Relaxed point defects in Mg2H4As2O9 (P21/c)

Each is one defect in a periodic cell, named by the atoms that it adds and removes. Nearby atoms may have rearranged, and its site needn't be the most stable one. Unless it was free, the lattice is the bulk crystal's, which may come from another functional.

One interstitial Se atom (As16H32Mg16O72Se), relaxed in r2SCAN with the lattice free:
137
Lattice="-5.9524 -0.041 7.6728 -12.9632 0.0027 -0.0109 -19.4423 -14.2654 0.062" pbc="T T T"
O -10.169 -5.258 0.155
O -16.65 -5.237 0.175
As -25.534 -11.621 0.492
As -19.069 -11.626 0.495
O -3.58 -2.231 0.515
Mg -8.143 -5.438 0.591
O -10.077 -2.267 0.553
O -24.344 -10.444 0.652
O -17.885 -10.447 0.653
Mg -14.626 -5.43 0.765
O -18.229 -7.502 0.94
H -10.905 -1.935 0.941
H -4.405 -1.854 0.863
O -11.676 -7.561 0.992
O -31.311 -13.097 1.121
O -24.812 -13.09 1.135
Mg -22.324 -10.649 1.142
As -17.838 -5.909 1.146
O -12.952 -2.177 1.1
O -6.477 -2.114 1.071
Mg -15.869 -10.705 1.173
As -11.318 -5.961 1.168
O -19.197 -4.923 1.218
O -12.678 -4.989 1.3
H -9.617 -2.704 1.289
H -16.128 -2.645 1.276
O -26.828 -11.24 1.502
O -20.355 -11.241 1.517
O -21.066 -7.229 1.596
H -13.8 -0.647 1.575
H -7.321 -0.627 1.551
H -20.149 -7.526 1.71
O -27.392 -14.205 1.92
O -20.902 -14.213 1.931
H -8.826 -0.357 1.88
H -2.339 -0.357 1.91
H -21.641 -7.849 2.09
H -13.68 -7.391 2.236
O -14.553 -6.974 2.221
H -15.181 -7.696 2.42
O -15.001 -4.069 2.38
O -8.532 -4.069 2.407
O -29.18 -12.149 2.611
O -22.693 -12.098 2.619
H -25.793 -9.874 2.594
H -19.312 -9.883 2.628
Mg -19.497 -3.368 2.646
As -30.539 -13.129 2.707
As -24.038 -13.095 2.719
O -17.089 -5.859 2.747
O -10.522 -5.926 2.743
Mg -13.027 -3.488 2.728
O -15.977 -9.377 2.784
O -22.377 -9.329 2.79
H -24.502 -9.096 2.931
O -10.684 -0.446 2.871
O -4.165 -0.406 2.884
H -17.96 -9.21 2.957
O -17.427 -3.166 3.139
Mg -27.254 -12.633 3.238
Mg -20.775 -12.615 3.23
O -11.025 -3.267 3.214
O -25.313 -9.455 3.328
O -18.812 -9.472 3.353
As -16.317 -4.402 3.379
As -9.844 -4.448 3.4
O -31.708 -12.464 3.711
O -25.221 -12.453 3.723
O -13.137 -1.796 3.987
O -6.627 -1.75 3.98
Se -19.684 -6.33 4.158
As -28.52 -9.824 4.32
As -22.023 -9.808 4.344
O -19.349 -4.553 4.281
O -13.005 -4.793 4.378
O -27.322 -10.994 4.455
O -20.832 -10.981 4.483
Mg -17.565 -1.598 4.462
Mg -11.094 -1.643 4.472
O -34.158 -13.806 4.815
O -27.685 -13.828 4.842
H -20.978 -6.143 4.808
H -13.799 -5.182 4.779
O -27.744 -8.374 4.916
O -15.981 -4.861 4.939
Mg -25.315 -10.763 4.984
Mg -18.819 -10.795 5.004
O -22.554 -4.894 4.972
As -14.312 -1.124 4.981
As -7.82 -1.145 4.997
O -21.291 -8.372 5.064
H -12.516 -4.385 5.113
H -18.88 -4.299 5.1
O -15.667 -2.103 5.109
O -9.162 -2.149 5.079
O -29.798 -10.23 5.343
O -23.322 -10.204 5.341
H -18.045 -6.997 5.451
H -23.307 -6.482 5.457
H -16.559 -6.556 5.554
O -23.881 -7.222 5.743
H -29.524 -13.899 5.798
O -17.172 -7.271 5.807
H -24.781 -6.855 5.779
O -10.959 -0.048 5.773
O -4.511 -0.035 5.799
H -36.038 -13.887 5.873
H -31.025 -13.615 6.126
H -24.586 -13.601 6.133
O -18.022 -3.036 6.191
O -11.531 -3.008 6.192
H -22.294 -11.572 6.445
H -28.782 -11.542 6.439
O -25.653 -9.288 6.455
O -19.156 -9.32 6.48
As -27.02 -8.313 6.519
O -31.865 -12.102 6.605
O -25.406 -12.088 6.605
O -26.638 -6.704 6.646
Mg -22.491 -3.607 6.56
Mg -16.037 -3.591 6.566
O -7.064 -1.193 6.588
O -13.542 -1.144 6.567
As -20.538 -8.393 6.684
H -33.992 -12.385 6.76
H -27.497 -12.337 6.753
Mg -30.207 -8.832 7.096
Mg -23.748 -8.828 7.082
O -20.214 -6.846 7.079
O -20.488 -3.851 7.103
O -14.017 -3.796 7.071
O -34.807 -12.037 7.158
O -28.308 -11.991 7.161
As -19.311 -2.663 7.221
As -12.826 -2.618 7.194
O -28.189 -9.037 7.486
O -21.737 -9.122 7.594
